Relaxed structures from a DFT study of CH3CH2CH2CH2 adsorbed on Al-terminated γ-TiAl(110)

They can include metastable forms and reference structures, such as a clean host or a free molecule. Learned potentials proposed many of the starting structures, and made any amorphous part.

A slab (Al48C4H9Ti36), relaxed in rev-vdW-DF2 with the first 48 atoms held:
97
Lattice="12.1905 0 0 -4.0635 11.2331 0 0 0 27.5" pbc="T T F"
Al 0 1.404 6
Al 4.064 1.404 6
Al 8.127 1.404 6
Al 0 4.212 6
Al 4.064 4.212 6
Al 8.127 4.212 6
Al 0 7.021 6
Al 4.064 7.021 6
Al 8.127 7.021 6
Al 0 9.829 6
Al 4.064 9.829 6
Al 8.127 9.829 6
Ti 2.032 0 7.404
Ti 6.095 0 7.404
Ti 10.159 0 7.404
Ti 2.032 2.808 7.404
Ti 6.095 2.808 7.404
Ti 10.159 2.808 7.404
Ti -2.032 5.617 7.404
Ti 2.032 5.617 7.404
Ti 6.095 5.617 7.404
Ti -2.032 8.425 7.404
Ti 2.032 8.425 7.404
Ti 6.095 8.425 7.404
Al 0 1.404 8.808
Al 4.064 1.404 8.808
Al 8.127 1.404 8.808
Al 0 4.212 8.808
Al 4.064 4.212 8.808
Al 8.127 4.212 8.808
Al 0 7.021 8.808
Al 4.064 7.021 8.808
Al 8.127 7.021 8.808
Al 0 9.829 8.808
Al 4.064 9.829 8.808
Al 8.127 9.829 8.808
Ti 2.032 0 10.212
Ti 6.095 0 10.212
Ti 10.159 0 10.212
Ti 2.032 2.808 10.212
Ti 6.095 2.808 10.212
Ti 10.159 2.808 10.212
Ti -2.032 5.617 10.212
Ti 2.032 5.617 10.212
Ti 6.095 5.617 10.212
Ti -2.032 8.425 10.212
Ti 2.032 8.425 10.212
Ti 6.095 8.425 10.212
Al 0 1.403 11.632
Al 4.061 1.399 11.633
Al 8.131 1.41 11.632
Al 0.001 4.22 11.636
Al 4.062 4.2 11.622
Al 8.127 4.221 11.637
Al 0.006 7.022 11.642
Al 4.062 7.02 11.64
Al 8.12 7.021 11.644
Al 0.001 9.823 11.637
Al 4.066 9.841 11.62
Al 8.125 9.82 11.639
Ti 6.092 0.005 13.038
Ti 10.17 0.003 13.039
Ti 2.019 2.802 13.039
Ti 6.103 2.808 13.038
Ti 10.166 2.82 13.046
Ti 2.059 5.611 13.042
Ti 2.059 8.43 13.037
Ti -2.038 11.221 13.049
Ti -2.029 5.628 13.069
Ti 6.062 5.614 13.05
Ti -2.028 8.416 13.071
Ti 6.059 8.425 13.052
Al 4.059 4.173 14.336
Al 4.069 9.869 14.333
Al -0.001 1.403 14.369
Al 4.06 1.397 14.359
Al 8.132 1.415 14.359
Al 0.014 4.222 14.369
Al 8.122 4.218 14.363
Al 0.058 7.022 14.387
Al 8.08 7.022 14.382
Al 0.016 9.824 14.369
Al 8.112 9.818 14.37
Al 4.043 7.013 14.722
H 6.083 5.441 16.531
C 3.954 7.147 16.737
H 5.971 7.945 16.95
H 3.349 8.05 16.94
H 3.36 6.295 17.119
C 6.012 5.872 17.547
C 5.303 7.223 17.462
H 8.062 6.617 17.567
H 5.385 5.171 18.128
H 7.891 4.969 18.212
C 7.406 5.956 18.161
H 5.172 7.619 18.488
H 7.37 6.367 19.182

A slab (Al48C4H9Ti36), relaxed in rev-vdW-DF2 with the first 48 atoms held:
97
Lattice="12.1905 0 0 -4.0635 11.2331 0 0 0 27.5" pbc="T T F"
Al 0 1.404 6
Al 4.064 1.404 6
Al 8.127 1.404 6
Al 0 4.212 6
Al 4.064 4.212 6
Al 8.127 4.212 6
Al 0 7.021 6
Al 4.064 7.021 6
Al 8.127 7.021 6
Al 0 9.829 6
Al 4.064 9.829 6
Al 8.127 9.829 6
Ti 2.032 0 7.404
Ti 6.095 0 7.404
Ti 10.159 0 7.404
Ti 2.032 2.808 7.404
Ti 6.095 2.808 7.404
Ti 10.159 2.808 7.404
Ti -2.032 5.617 7.404
Ti 2.032 5.617 7.404
Ti 6.095 5.617 7.404
Ti -2.032 8.425 7.404
Ti 2.032 8.425 7.404
Ti 6.095 8.425 7.404
Al 0 1.404 8.808
Al 4.064 1.404 8.808
Al 8.127 1.404 8.808
Al 0 4.212 8.808
Al 4.064 4.212 8.808
Al 8.127 4.212 8.808
Al 0 7.021 8.808
Al 4.064 7.021 8.808
Al 8.127 7.021 8.808
Al 0 9.829 8.808
Al 4.064 9.829 8.808
Al 8.127 9.829 8.808
Ti 2.032 0 10.212
Ti 6.095 0 10.212
Ti 10.159 0 10.212
Ti 2.032 2.808 10.212
Ti 6.095 2.808 10.212
Ti 10.159 2.808 10.212
Ti -2.032 5.617 10.212
Ti 2.032 5.617 10.212
Ti 6.095 5.617 10.212
Ti -2.032 8.425 10.212
Ti 2.032 8.425 10.212
Ti 6.095 8.425 10.212
Al 0.001 1.397 11.638
Al 4.066 1.416 11.623
Al 8.125 1.396 11.638
Al -0.003 4.206 11.633
Al 4.067 4.219 11.633
Al 8.127 4.212 11.632
Al -0.001 7.008 11.621
Al 4.063 7.028 11.637
Al 8.128 7.029 11.637
Al -0.001 9.829 11.641
Al 4.056 9.828 11.643
Al 8.134 9.83 11.643
Ti 2.063 0.007 13.044
Ti 6.06 0.003 13.049
Ti 2.028 2.811 13.039
Ti 6.107 2.814 13.039
Ti 10.152 2.796 13.048
Ti 2.037 5.613 13.039
Ti 6.103 5.629 13.048
Ti 10.147 5.611 13.037
Ti -2.002 8.42 13.041
Ti 1.993 8.42 13.05
Ti 6.095 8.435 13.07
Ti 6.094 11.223 13.069
Al 4.068 1.442 14.343
Al -0.007 6.977 14.342
Al 0.013 1.397 14.369
Al 8.11 1.394 14.369
Al -0.004 4.203 14.358
Al 4.069 4.222 14.36
Al 8.128 4.213 14.368
Al 4.053 7.024 14.362
Al 8.144 7.033 14.37
Al 4.015 9.829 14.38
Al 8.184 9.831 14.381
Al 0.042 9.834 14.728
H 2.162 8.375 16.547
C -0.174 9.769 16.735
H -0.245 7.592 16.863
H -1.238 10.014 16.903
H 0.409 10.599 17.177
H 1.718 6.061 17.418
C 0.196 8.452 17.422
C 1.703 8.235 17.543
C 2.078 6.86 18.087
H 3.169 6.744 18.184
H 2.126 9.029 18.184
H -0.26 8.385 18.429
H 1.634 6.687 19.08

A slab (Al48C4H9Ti36), relaxed in rev-vdW-DF2 with the first 48 atoms held:
97
Lattice="12.1905 0 0 -4.0635 11.2331 0 0 0 27.5" pbc="T T F"
Al 0 1.404 6
Al 4.064 1.404 6
Al 8.127 1.404 6
Al 0 4.212 6
Al 4.064 4.212 6
Al 8.127 4.212 6
Al 0 7.021 6
Al 4.064 7.021 6
Al 8.127 7.021 6
Al 0 9.829 6
Al 4.064 9.829 6
Al 8.127 9.829 6
Ti 2.032 0 7.404
Ti 6.095 0 7.404
Ti 10.159 0 7.404
Ti 2.032 2.808 7.404
Ti 6.095 2.808 7.404
Ti 10.159 2.808 7.404
Ti -2.032 5.617 7.404
Ti 2.032 5.617 7.404
Ti 6.095 5.617 7.404
Ti -2.032 8.425 7.404
Ti 2.032 8.425 7.404
Ti 6.095 8.425 7.404
Al 0 1.404 8.808
Al 4.064 1.404 8.808
Al 8.127 1.404 8.808
Al 0 4.212 8.808
Al 4.064 4.212 8.808
Al 8.127 4.212 8.808
Al 0 7.021 8.808
Al 4.064 7.021 8.808
Al 8.127 7.021 8.808
Al 0 9.829 8.808
Al 4.064 9.829 8.808
Al 8.127 9.829 8.808
Ti 2.032 0 10.212
Ti 6.095 0 10.212
Ti 10.159 0 10.212
Ti 2.032 2.808 10.212
Ti 6.095 2.808 10.212
Ti 10.159 2.808 10.212
Ti -2.032 5.617 10.212
Ti 2.032 5.617 10.212
Ti 6.095 5.617 10.212
Ti -2.032 8.425 10.212
Ti 2.032 8.425 10.212
Ti 6.095 8.425 10.212
Al 0 1.392 11.62
Al 4.063 1.413 11.639
Al 8.128 1.411 11.637
Al -0.001 4.213 11.64
Al 4.056 4.212 11.645
Al 8.133 4.212 11.642
Al 0.001 7.033 11.621
Al 4.063 7.012 11.637
Al 8.127 7.014 11.636
Al 0.004 9.835 11.632
Al 4.063 9.829 11.633
Al 8.124 9.824 11.632
Ti 6.1 0.012 13.048
Ti 10.186 2.803 13.039
Ti -2.005 5.622 13.041
Ti -2.037 8.43 13.037
Ti 2.043 8.427 13.038
Ti 6.091 8.414 13.047
Ti -2.024 11.232 13.038
Ti 6.084 11.228 13.04
Ti 1.996 2.807 13.052
Ti 6.097 2.818 13.071
Ti 1.998 5.619 13.051
Ti 6.099 5.606 13.07
Al 0.001 1.364 14.333
Al -0.001 7.06 14.336
Al 4.051 1.412 14.37
Al 8.142 1.413 14.37
Al 4.014 4.211 14.384
Al 8.184 4.213 14.387
Al 4.055 7.012 14.364
Al 8.141 7.015 14.368
Al 0.007 9.836 14.36
Al 4.062 9.828 14.368
Al 8.123 9.821 14.358
Al -0.02 4.22 14.723
H 1.951 5.882 16.536
C -0.114 4.091 16.739
H -0.68 3.163 16.943
H 1.933 3.383 16.98
H -0.75 4.918 17.109
C 1.229 4.08 17.478
H 3.956 4.804 17.628
C 1.878 5.461 17.557
H 1.211 6.142 18.116
C 3.263 5.445 18.199
H 3.704 6.453 18.244
H 1.103 3.69 18.507
H 3.223 5.049 19.225

A slab (Al48C4H9Ti36), relaxed in rev-vdW-DF2 with the first 48 atoms held:
97
Lattice="12.1905 0 0 -4.0635 11.2331 0 0 0 27.5" pbc="T T F"
Al 0 1.404 6
Al 4.064 1.404 6
Al 8.127 1.404 6
Al 0 4.212 6
Al 4.064 4.212 6
Al 8.127 4.212 6
Al 0 7.021 6
Al 4.064 7.021 6
Al 8.127 7.021 6
Al 0 9.829 6
Al 4.064 9.829 6
Al 8.127 9.829 6
Ti 2.032 0 7.404
Ti 6.095 0 7.404
Ti 10.159 0 7.404
Ti 2.032 2.808 7.404
Ti 6.095 2.808 7.404
Ti 10.159 2.808 7.404
Ti -2.032 5.617 7.404
Ti 2.032 5.617 7.404
Ti 6.095 5.617 7.404
Ti -2.032 8.425 7.404
Ti 2.032 8.425 7.404
Ti 6.095 8.425 7.404
Al 0 1.404 8.808
Al 4.064 1.404 8.808
Al 8.127 1.404 8.808
Al 0 4.212 8.808
Al 4.064 4.212 8.808
Al 8.127 4.212 8.808
Al 0 7.021 8.808
Al 4.064 7.021 8.808
Al 8.127 7.021 8.808
Al 0 9.829 8.808
Al 4.064 9.829 8.808
Al 8.127 9.829 8.808
Ti 2.032 0 10.212
Ti 6.095 0 10.212
Ti 10.159 0 10.212
Ti 2.032 2.808 10.212
Ti 6.095 2.808 10.212
Ti 10.159 2.808 10.212
Ti -2.032 5.617 10.212
Ti 2.032 5.617 10.212
Ti 6.095 5.617 10.212
Ti -2.032 8.425 10.212
Ti 2.032 8.425 10.212
Ti 6.095 8.425 10.212
Al 0.002 1.416 11.62
Al 4.062 1.395 11.639
Al 8.127 1.398 11.637
Al 0.004 4.219 11.632
Al 4.064 4.211 11.632
Al 8.124 4.207 11.633
Al 0.001 7.029 11.637
Al 4.065 7.028 11.637
Al 8.125 7.008 11.621
Al -0.007 9.829 11.644
Al 4.07 9.83 11.643
Al 8.126 9.829 11.64
Ti 10.187 0.005 13.039
Ti 2.043 2.811 13.039
Ti 6.089 2.796 13.049
Ti 10.155 2.813 13.038
Ti -2.024 5.616 13.037
Ti 2.039 5.628 13.046
Ti 6.082 5.61 13.039
Ti -2.065 8.421 13.049
Ti 6.123 8.419 13.043
Ti 1.996 0.001 13.052
Ti 2.034 8.436 13.07
Ti 2.034 11.224 13.072
Al 0.005 1.444 14.333
Al 8.122 6.98 14.335
Al 4.049 1.393 14.37
Al 8.143 1.399 14.369
Al 0.005 4.223 14.359
Al 4.063 4.211 14.369
Al 8.124 4.205 14.359
Al -0.006 7.026 14.363
Al 4.077 7.03 14.37
Al -0.05 9.829 14.383
Al 4.121 9.831 14.387
Al 8.11 9.821 14.724
H -2.114 8.137 16.527
C 8.031 9.951 16.74
H 7.476 10.884 16.95
H -2.104 10.637 16.966
H 7.39 9.13 17.114
C -2.177 8.56 17.547
C -2.811 9.947 17.47
H -0.09 9.192 17.605
H -2.849 7.887 18.111
H -0.36 7.548 18.225
C -0.789 8.56 18.181
H -2.925 10.342 18.499
H -0.818 8.958 19.207

A slab (Al48C4H9Ti36), relaxed in rev-vdW-DF2 with the first 48 atoms held:
97
Lattice="12.1905 0 0 -4.0635 11.2331 0 0 0 27.5" pbc="T T F"
Al 0 1.404 6
Al 4.064 1.404 6
Al 8.127 1.404 6
Al 0 4.212 6
Al 4.064 4.212 6
Al 8.127 4.212 6
Al 0 7.021 6
Al 4.064 7.021 6
Al 8.127 7.021 6
Al 0 9.829 6
Al 4.064 9.829 6
Al 8.127 9.829 6
Ti 2.032 0 7.404
Ti 6.095 0 7.404
Ti 10.159 0 7.404
Ti 2.032 2.808 7.404
Ti 6.095 2.808 7.404
Ti 10.159 2.808 7.404
Ti -2.032 5.617 7.404
Ti 2.032 5.617 7.404
Ti 6.095 5.617 7.404
Ti -2.032 8.425 7.404
Ti 2.032 8.425 7.404
Ti 6.095 8.425 7.404
Al 0 1.404 8.808
Al 4.064 1.404 8.808
Al 8.127 1.404 8.808
Al 0 4.212 8.808
Al 4.064 4.212 8.808
Al 8.127 4.212 8.808
Al 0 7.021 8.808
Al 4.064 7.021 8.808
Al 8.127 7.021 8.808
Al 0 9.829 8.808
Al 4.064 9.829 8.808
Al 8.127 9.829 8.808
Ti 2.032 0 10.212
Ti 6.095 0 10.212
Ti 10.159 0 10.212
Ti 2.032 2.808 10.212
Ti 6.095 2.808 10.212
Ti 10.159 2.808 10.212
Ti -2.032 5.617 10.212
Ti 2.032 5.617 10.212
Ti 6.095 5.617 10.212
Ti -2.032 8.425 10.212
Ti 2.032 8.425 10.212
Ti 6.095 8.425 10.212
Al -0.003 1.397 11.632
Al 4.067 1.41 11.632
Al 8.127 1.403 11.632
Al -0.002 4.2 11.622
Al 4.064 4.219 11.637
Al 8.128 4.221 11.637
Al -0.001 7.02 11.641
Al 4.056 7.02 11.643
Al 8.134 7.021 11.644
Al 0.002 9.841 11.621
Al 4.061 9.82 11.638
Al 8.128 9.82 11.638
Ti 2.027 0.001 13.038
Ti 6.107 0.005 13.039
Ti 2.037 2.803 13.036
Ti 6.103 2.819 13.047
Ti 10.146 2.802 13.037
Ti -2.002 5.611 13.045
Ti 1.998 5.61 13.048
Ti -2 8.429 13.044
Ti 1.999 8.427 13.047
Ti 6.089 11.22 13.048
Ti 6.094 5.627 13.068
Ti 6.093 8.414 13.07
Al -0.008 4.17 14.338
Al 0.005 9.869 14.338
Al -0.004 1.395 14.359
Al 4.068 1.414 14.358
Al 8.128 1.403 14.368
Al 4.054 4.215 14.362
Al 8.142 4.223 14.37
Al 4.013 7.019 14.383
Al 8.182 7.021 14.383
Al 4.047 9.818 14.37
Al 8.14 9.82 14.369
Al 0.047 7.014 14.73
H 1.929 5.184 16.514
C -0.149 7.129 16.736
H -1.211 7.403 16.877
H 0.434 8.003 17.078
H -0.43 5.038 17.242
H 2.616 7.436 17.359
C 1.662 5.476 17.547
C 0.188 5.894 17.58
H 3.667 6.179 18.043
C 2.633 6.556 18.022
H 1.791 4.569 18.163
H -0.105 6.067 18.635
H 2.382 6.902 19.037
